Relaxed structures from a DFT study of interstitial Li at the coherent twin boundary on (111) in Ge (Fd-3m)

They can include metastable forms, forms that only their symmetry keeps from distorting, and reference structures, such as a clean host or a free molecule. Many lattices were held, and may come from another functional. Learned potentials proposed many of the starting structures, and made any amorphous part.

A periodic cell with the fault and a point defect at one site (240 Ge and 1 Li atoms, charge +1), relaxed in r2SCAN:
241
Lattice="12.0491 -6.9566 0 0 13.9131 0 0 0 32.8123" pbc="T T T"
Ge 6.025 -3.478 2.446
Ge 10.038 -3.476 2.443
Ge -0.001 -0.001 2.444
Ge 4.019 0 2.445
Ge 8.034 0.001 2.447
Ge 2.009 3.48 2.445
Ge 6.029 3.481 2.443
Ge 10.042 3.478 2.446
Ge 0 6.957 2.446
Ge 4.018 6.957 2.447
Ge 8.033 6.957 2.446
Ge 2.009 10.432 2.443
Ge 8.034 -4.637 3.263
Ge 12.047 -4.635 3.254
Ge 2.01 -1.162 3.254
Ge 6.027 -1.159 3.261
Ge 10.042 -1.158 3.263
Ge 4.021 2.322 3.254
Ge 8.035 2.32 3.263
Ge 2.01 5.799 3.262
Ge 6.026 5.798 3.263
Ge 10.042 5.797 3.261
Ge 0.001 9.276 3.263
Ge 4.018 9.276 3.263
Ge 8.03 -4.637 5.718
Ge 12.033 -4.629 5.708
Ge 6.026 -1.161 5.716
Ge 10.039 -1.159 5.718
Ge 4.032 2.327 5.709
Ge 8.034 2.319 5.718
Ge 2.008 5.799 5.717
Ge 6.026 5.797 5.718
Ge 10.039 5.796 5.716
Ge -0.001 9.272 5.718
Ge 4.017 9.273 5.718
Ge 2.008 12.735 5.709
Ge 4.021 -2.321 6.539
Ge 8.034 -2.319 6.54
Ge 2.009 1.159 6.468
Ge 6.029 1.157 6.539
Ge 10.041 1.16 6.541
Ge 0.001 4.642 6.539
Ge 4.017 4.643 6.539
Ge 8.033 4.638 6.54
Ge 12.046 4.635 6.539
Ge 2.009 8.117 6.54
Ge 6.025 8.116 6.541
Ge 10.037 8.114 6.539
Ge 2.009 1.159 8.934
Ge 4.028 -2.325 9.018
Ge 8.035 -2.32 9.018
Ge 6.035 1.152 9.018
Ge 10.041 1.159 9.019
Ge 8.032 4.637 9.018
Ge 12.038 4.632 9.017
Ge 0.001 4.65 9.018
Ge 4.016 4.65 9.018
Ge 2.009 8.117 9.018
Ge 6.025 8.115 9.019
Ge 10.031 8.109 9.017
Ge 8.029 -4.636 9.845
Ge 12.031 -4.628 9.833
Ge 6.028 -1.163 9.846
Ge 10.037 -1.159 9.845
Ge 4.034 2.329 9.833
Ge 8.035 2.321 9.845
Ge 2.008 5.801 9.847
Ge 6.028 5.798 9.845
Ge 10.037 5.794 9.846
Ge 0 9.271 9.845
Ge 4.015 9.271 9.845
Ge 2.008 12.732 9.833
Li 2.008 1.161 11.47
Ge 11.982 -4.599 12.332
Ge 6.034 -1.165 12.299
Ge 10.038 -1.144 12.3
Ge 8.048 2.314 12.3
Ge 12.039 2.308 12.3
Ge 4.084 2.357 12.333
Ge 2.009 5.807 12.3
Ge 6.029 5.812 12.3
Ge 10.033 5.792 12.299
Ge 4.028 9.265 12.3
Ge 8.019 9.271 12.3
Ge 2.009 12.676 12.331
Ge 4.033 -0.011 13.142
Ge 8.03 0.003 13.134
Ge 12.048 -0.004 13.134
Ge 2.008 3.496 13.142
Ge 10.045 3.478 13.134
Ge 12.033 6.947 13.141
Ge 4.018 6.952 13.134
Ge 8.035 6.959 13.134
Ge 6.021 10.435 13.134
Ge 9.986 -3.446 13.153
Ge 6.079 3.51 13.153
Ge 2.008 10.371 13.152
Ge 6.026 -3.48 15.592
Ge 10.039 -3.477 15.608
Ge 0.002 0 15.601
Ge 4.015 0 15.601
Ge 8.035 0 15.591
Ge 2.009 3.476 15.602
Ge 6.028 3.48 15.609
Ge 10.04 3.476 15.591
Ge 0 6.958 15.592
Ge 4.018 6.958 15.591
Ge 8.031 6.956 15.591
Ge 2.008 10.432 15.608
Ge 4.019 -2.321 16.413
Ge 8.028 -2.317 16.416
Ge 2.008 1.159 16.417
Ge 6.028 1.157 16.413
Ge 10.041 1.159 16.412
Ge 0 4.641 16.413
Ge 4.016 4.641 16.413
Ge 8.037 4.64 16.416
Ge 12.045 4.635 16.412
Ge 2.008 8.11 16.415
Ge 6.024 8.115 16.412
Ge 10.037 8.113 16.412
Ge 10.041 -5.798 18.871
Ge 4.017 -2.319 18.871
Ge 8.032 -2.319 18.873
Ge 2.008 1.159 18.875
Ge 6.024 1.159 18.871
Ge 10.041 1.159 18.87
Ge 0 4.638 18.872
Ge 4.016 4.638 18.871
Ge 8.033 4.638 18.873
Ge 2.008 8.115 18.873
Ge 6.025 8.116 18.87
Ge 0 11.594 18.871
Ge 8.032 -4.639 19.686
Ge 12.048 -4.638 19.686
Ge 6.023 -1.16 19.688
Ge 10.04 -1.159 19.686
Ge 4.016 2.319 19.686
Ge 8.032 2.318 19.686
Ge 12.048 2.318 19.686
Ge 2.007 5.796 19.688
Ge 6.024 5.797 19.686
Ge 10.041 5.797 19.688
Ge 4.016 9.274 19.686
Ge 2.007 12.752 19.686
Ge 8.033 -4.637 22.141
Ge 2.009 -1.159 22.141
Ge 6.025 -1.159 22.142
Ge 10.042 -1.159 22.141
Ge 0 2.319 22.142
Ge 4.017 2.32 22.142
Ge 8.033 2.319 22.141
Ge 2.009 5.797 22.143
Ge 6.025 5.798 22.141
Ge 10.042 5.798 22.142
Ge 0 9.276 22.141
Ge 4.017 9.276 22.141
Ge 6.024 -3.478 22.961
Ge 10.04 -3.478 22.96
Ge 0 0 22.961
Ge 4.016 0 22.961
Ge 8.032 0 22.96
Ge 2.008 3.478 22.96
Ge 6.024 3.478 22.961
Ge 10.04 3.478 22.96
Ge -0.001 6.957 22.961
Ge 4.016 6.957 22.96
Ge 8.032 6.957 22.96
Ge 2.008 10.435 22.96
Ge 6.024 -3.478 25.439
Ge 10.04 -3.478 25.438
Ge 0 0.001 25.439
Ge 4.016 0.001 25.439
Ge 8.032 0.001 25.438
Ge 2.008 3.479 25.439
Ge 6.024 3.479 25.439
Ge 10.04 3.479 25.438
Ge -0.001 6.957 25.439
Ge 4.016 6.957 25.439
Ge 8.032 6.957 25.438
Ge 2.007 10.435 25.438
Ge 8.033 -4.637 26.258
Ge 2.009 -1.158 26.257
Ge 6.025 -1.158 26.257
Ge 10.041 -1.158 26.258
Ge 0 2.32 26.257
Ge 4.016 2.32 26.258
Ge 8.033 2.32 26.258
Ge 2.009 5.798 26.257
Ge 6.025 5.798 26.258
Ge 10.041 5.798 26.257
Ge 0 9.277 26.258
Ge 4.016 9.277 26.258
Ge 8.032 -4.637 28.712
Ge 2.008 -1.159 28.712
Ge 6.024 -1.158 28.712
Ge 10.04 -1.159 28.712
Ge -0.001 2.32 28.712
Ge 4.016 2.32 28.712
Ge 8.032 2.319 28.712
Ge 2.008 5.798 28.712
Ge 6.024 5.798 28.712
Ge 10.04 5.798 28.711
Ge -0.001 9.276 28.712
Ge 4.016 9.276 28.712
Ge 10.041 -5.796 29.527
Ge 4.017 -2.318 29.527
Ge 8.032 -2.318 29.527
Ge 2.008 1.161 29.527
Ge 6.025 1.161 29.527
Ge 10.041 1.161 29.527
Ge 0 4.639 29.527
Ge 4.016 4.639 29.527
Ge 8.033 4.639 29.526
Ge 2.008 8.117 29.527
Ge 6.025 8.117 29.527
Ge 0 11.596 29.527
Ge 10.041 -5.796 31.984
Ge 4.017 -2.318 31.985
Ge 8.032 -2.317 31.984
Ge 2.009 1.161 31.984
Ge 6.026 1.161 31.984
Ge 10.041 1.16 31.985
Ge 0 4.639 31.985
Ge 4.017 4.639 31.985
Ge 8.035 4.639 31.984
Ge 2.009 8.116 31.984
Ge 6.025 8.117 31.985
Ge 0 11.595 31.984
Ge 6.026 -3.477 32.801
Ge 10.041 -3.476 32.799
Ge 0.001 0.001 32.799
Ge 4.018 0.002 32.8
Ge 8.034 0.001 32.801
Ge 2.009 3.48 32.8
Ge 6.027 3.481 32.798
Ge 10.042 3.48 32.801
Ge 0.001 6.958 32.801
Ge 4.018 6.958 32.801
Ge 8.034 6.958 32.801
Ge 2.009 10.435 32.799

A periodic cell with the fault and a point defect at one site (240 Ge and 1 Li atoms, charge +1), relaxed in r2SCAN:
241
Lattice="12.0491 -6.9566 0 0 13.9131 0 0 0 32.8123" pbc="T T T"
Ge 12.044 -6.954 2.442
Ge 10.036 -3.476 2.441
Ge 4.011 0.002 2.443
Ge 8.028 0.002 2.442
Ge 12.044 0.002 2.438
Ge 2.003 3.481 2.442
Ge 6.02 3.481 2.442
Ge 10.036 3.48 2.441
Ge 4.012 6.959 2.441
Ge 8.028 6.958 2.437
Ge 2.003 10.436 2.442
Ge 6.02 10.436 2.441
Ge 8.03 -4.637 3.255
Ge 12.045 -4.635 3.258
Ge 2.004 -1.158 3.256
Ge 6.021 -1.158 3.256
Ge 10.038 -1.157 3.255
Ge 4.012 2.322 3.256
Ge 8.028 2.321 3.258
Ge 12.044 2.32 3.256
Ge 2.003 5.801 3.255
Ge 6.022 5.801 3.255
Ge 10.036 5.8 3.255
Ge 4.012 9.278 3.258
Ge 12.041 -4.635 5.714
Ge 6.021 -1.159 5.713
Ge 10.041 -1.156 5.71
Ge 4.012 2.321 5.713
Ge 8.03 2.322 5.714
Ge 12.043 2.316 5.71
Ge 1.999 5.802 5.71
Ge 6.023 5.801 5.71
Ge 10.032 5.8 5.71
Ge 4.012 9.274 5.714
Ge 8.028 9.272 5.709
Ge 2.002 12.755 5.713
Ge 10.037 -5.796 6.537
Ge 4.012 -2.317 6.529
Ge 8.033 -2.32 6.52
Ge 12.046 -2.317 6.536
Ge 2.004 1.162 6.528
Ge 6.021 1.161 6.528
Ge 10.036 1.161 6.537
Ge 4.012 4.645 6.52
Ge 8.028 4.64 6.537
Ge 12.041 4.637 6.521
Ge 2.004 8.119 6.536
Ge 6.021 8.118 6.536
Ge 8.084 -2.349 8.996
Ge 1.987 1.171 9.007
Ge 6.037 1.17 9.008
Ge 10.035 1.159 9.014
Ge 0 4.639 9.014
Ge 8.025 4.64 9.014
Ge 11.991 4.608 8.996
Ge 4.012 4.702 8.996
Ge 2.003 8.122 9.014
Ge 6.022 8.121 9.014
Ge 10.039 8.115 9.014
Ge 4.013 11.577 9.008
Ge 6.089 -1.198 9.822
Ge 4.011 2.398 9.821
Ge 1.936 12.716 9.822
Ge 12.035 -4.631 9.854
Ge 10.051 -1.153 9.853
Ge 8.037 2.326 9.853
Ge 12.042 2.305 9.853
Ge 1.992 5.809 9.852
Ge 6.031 5.808 9.853
Ge 10.022 5.804 9.853
Ge 4.012 9.266 9.854
Ge 8.031 9.261 9.853
Li 4.012 0 10.682
Ge 8.033 -4.637 12.308
Ge 12.041 -4.632 12.307
Ge 6.039 -1.167 12.321
Ge 10.041 -1.159 12.307
Ge 4.012 2.342 12.32
Ge 8.034 2.325 12.306
Ge 12.043 2.32 12.307
Ge 2.005 5.803 12.307
Ge 6.021 5.803 12.307
Ge 10.035 5.798 12.307
Ge 4.013 9.272 12.307
Ge 1.987 12.746 12.321
Ge 12.035 -6.946 13.132
Ge 10.035 -3.475 13.13
Ge 8.04 0.01 13.131
Ge 12.045 0.002 13.13
Ge 1.992 3.486 13.131
Ge 6.032 3.486 13.13
Ge 10.04 3.482 13.13
Ge 4.012 6.956 13.13
Ge 8.029 6.959 13.13
Ge 2.006 10.424 13.131
Ge 6.019 10.424 13.131
Ge 4.012 0.002 13.215
Ge 6.026 -3.478 15.589
Ge 10.038 -3.476 15.588
Ge 8.034 0 15.589
Ge 12.046 0.003 15.588
Ge 2.005 3.486 15.589
Ge 6.021 3.486 15.589
Ge 10.037 3.481 15.588
Ge 4.013 6.96 15.587
Ge 8.03 6.959 15.587
Ge 12.042 6.957 15.59
Ge 2.001 10.436 15.589
Ge 4.013 0.003 15.66
Ge 10.035 -5.794 16.407
Ge 8.031 -2.317 16.408
Ge 12.043 -2.315 16.407
Ge 1.989 1.172 16.417
Ge 6.037 1.17 16.416
Ge 10.039 1.163 16.407
Ge 4.012 4.642 16.408
Ge 8.031 4.641 16.407
Ge 12.043 4.639 16.408
Ge 2.004 8.116 16.407
Ge 6.021 8.116 16.406
Ge 4.012 11.578 16.416
Ge 10.036 -5.794 18.865
Ge 8.03 -2.316 18.866
Ge 12.045 -2.315 18.865
Ge 2.001 1.164 18.874
Ge 6.023 1.165 18.873
Ge 10.037 1.162 18.865
Ge 4.012 4.642 18.865
Ge 8.028 4.641 18.865
Ge 12.044 4.64 18.866
Ge 2.004 8.119 18.865
Ge 6.021 8.119 18.864
Ge 4.013 11.594 18.873
Ge 8.028 -4.635 19.681
Ge 12.041 -4.633 19.684
Ge 6.021 -1.157 19.682
Ge 10.037 -1.156 19.681
Ge 4.011 2.324 19.683
Ge 8.031 2.324 19.684
Ge 12.044 2.321 19.681
Ge 2.003 5.8 19.681
Ge 6.02 5.8 19.681
Ge 10.036 5.8 19.681
Ge 4.012 9.275 19.684
Ge 2.002 12.755 19.682
Ge 8.029 -4.633 22.136
Ge 12.044 -4.633 22.138
Ge 2.004 -1.155 22.137
Ge 6.021 -1.155 22.137
Ge 10.038 -1.155 22.136
Ge 4.012 2.324 22.137
Ge 8.029 2.324 22.138
Ge 12.046 2.323 22.136
Ge 2.004 5.802 22.136
Ge 6.021 5.802 22.136
Ge 10.037 5.801 22.136
Ge 4.013 9.279 22.138
Ge 12.044 -6.953 22.956
Ge 6.02 -3.474 22.955
Ge 10.035 -3.474 22.956
Ge 4.012 0.004 22.956
Ge 8.029 0.004 22.956
Ge 12.044 0.004 22.955
Ge 2.003 3.482 22.956
Ge 6.02 3.483 22.956
Ge 10.037 3.482 22.956
Ge 4.012 6.96 22.956
Ge 8.028 6.961 22.955
Ge 2.003 10.438 22.956
Ge 12.044 -6.953 25.434
Ge 6.02 -3.474 25.433
Ge 10.036 -3.474 25.434
Ge 4.011 0.004 25.434
Ge 8.028 0.004 25.434
Ge 12.044 0.004 25.433
Ge 2.003 3.482 25.434
Ge 6.019 3.482 25.433
Ge 10.036 3.482 25.434
Ge 4.012 6.96 25.434
Ge 8.028 6.96 25.434
Ge 2.003 10.439 25.434
Ge 8.028 -4.633 26.253
Ge 12.045 -4.634 26.253
Ge 2.004 -1.155 26.253
Ge 6.021 -1.155 26.253
Ge 10.037 -1.155 26.253
Ge 4.012 2.323 26.253
Ge 8.028 2.323 26.252
Ge 12.045 2.323 26.253
Ge 2.004 5.802 26.253
Ge 6.021 5.801 26.253
Ge 10.037 5.801 26.253
Ge 4.012 9.28 26.252
Ge 8.028 -4.635 28.708
Ge 12.044 -4.635 28.707
Ge 2.003 -1.156 28.708
Ge 6.02 -1.156 28.708
Ge 10.036 -1.157 28.708
Ge 4.011 2.322 28.708
Ge 8.028 2.321 28.707
Ge 12.044 2.322 28.708
Ge 2.003 5.8 28.708
Ge 6.02 5.8 28.708
Ge 10.036 5.8 28.708
Ge 4.011 9.278 28.707
Ge 10.037 -5.794 29.522
Ge 4.012 -2.316 29.522
Ge 8.028 -2.315 29.523
Ge 12.045 -2.316 29.522
Ge 2.004 1.163 29.523
Ge 6.02 1.163 29.523
Ge 10.037 1.163 29.522
Ge 4.012 4.641 29.523
Ge 8.028 4.641 29.522
Ge 12.045 4.641 29.523
Ge 2.004 8.119 29.522
Ge 6.02 8.12 29.522
Ge 10.036 -5.794 31.979
Ge 4.011 -2.316 31.98
Ge 8.027 -2.316 31.981
Ge 12.044 -2.316 31.98
Ge 2.003 1.162 31.981
Ge 6.019 1.162 31.981
Ge 10.035 1.162 31.98
Ge 4.011 4.641 31.98
Ge 8.027 4.64 31.98
Ge 12.044 4.64 31.981
Ge 2.003 8.119 31.98
Ge 6.019 8.119 31.98
Ge 12.044 -6.953 32.796
Ge 6.019 -3.475 32.796
Ge 10.037 -3.475 32.796
Ge 4.012 0.003 32.797
Ge 8.028 0.003 32.796
Ge 12.044 0.003 32.794
Ge 2.004 3.481 32.796
Ge 6.02 3.482 32.796
Ge 10.036 3.481 32.796
Ge 4.012 6.96 32.796
Ge 8.028 6.96 32.793
Ge 2.004 10.438 32.796
